Trigonal PAt3 from first principles

This crystal was modelled from AsAt3 (R-3; itself a constructed crystal) by replacing As by P.

How was it computed?
Structure relaxed by rev-vdW-DF2 in the program VASP. Relaxed separately: the hybrid HSE06+D3(BJ) (VASP) and the machine-learned potential PET-MAD-S 1.6+D3(BJ).

Computing times, on virtual CPUs of a shared Intel Xeon server
Method | k-points | One run
rev-vdW-DF2 (VASP) | 4×4×4 | 2.8 min on 1 CPU
r2SCAN+D3(BJ) (VASP) | 4×4×4 | 3.2 min on 2 CPUs
DD-r2SCANH (VASP) | 2×2×2 | 91 s on 2 CPUs
HSE06+D3(BJ) (VASP) | 2×2×2 | 4.1 min on 2 CPUs
PET-MAD-S 1.6+D3(BJ) | n/a | under 1 s on 1 CPU
One run is the wall time to compute the 8-atom cell from scratch, at fixed geometry with those k-points, plus any analysis of its bands, orbitals and charges, which differs between methods. One run of DD-r2SCANH (VASP) leaves out the run for its permittivity. Semilocal runs correct the energies, forces and stresses of HSE06+D3(BJ) (VASP) for a coarse k-mesh, and a single run's time leaves them out.

The formation energy's elemental references include orthorhombic P. Spin-orbit coupling splits the 6p bands of At by 2 eV or more, so the gaps, masses and densities of states of a method without it are rough. HSE06+D3(BJ) (VASP): In tests on layered crystals, this functional made a layer's own lattice about 1% too small, and put the layers about 3% too close. The HSE06+D3(BJ) k-mesh is coarse, which can put its gap about 0.05 eV off.

Where are the atoms?
The crystal is trigonal (R-3). Its primitive cell in POSCAR format:
PAt3
1.0
3.5893 2.0723 6.734
-3.5893 2.0723 6.734
0 -4.1446 6.734
P At
2 6
Direct
0.8222 0.8222 0.8222
0.1778 0.1778 0.1778
0.5805 0.9285 0.2439
0.4195 0.0715 0.7561
0.9285 0.2439 0.5805
0.0715 0.7561 0.4195
0.2439 0.5805 0.9285
0.7561 0.4195 0.0715

What does the calculation predict?
Property | Method and value
Band gap (eV) | rev-vdW-DF2 gives 1.30, HSE06+D3(BJ) gives 2.21
Formation energy (eV/atom) | rev-vdW-DF2 gives −0.162, HSE06+D3(BJ) gives −0.243, PET-MAD-S 1.6+D3(BJ) gives −0.189
Volume per atom (Å³) | rev-vdW-DF2 gives 37.57, HSE06+D3(BJ) gives 36.78, PET-MAD-S 1.6+D3(BJ) gives 42.33
Bulk modulus (GPa) | rev-vdW-DF2 gives 14, PET-MAD-S 1.6+D3(BJ) gives 8

In rev-vdW-DF2 the gap is indirect; the valence edge is mainly At p; the conduction edge is mainly P p and At p. VdW-DF2 in the program VASP disagrees on the volume per atom, giving 47.80 Å³.

What is known of its stability?
At 0 K, rev-vdW-DF2 finds no imaginary vibration at the zone centre.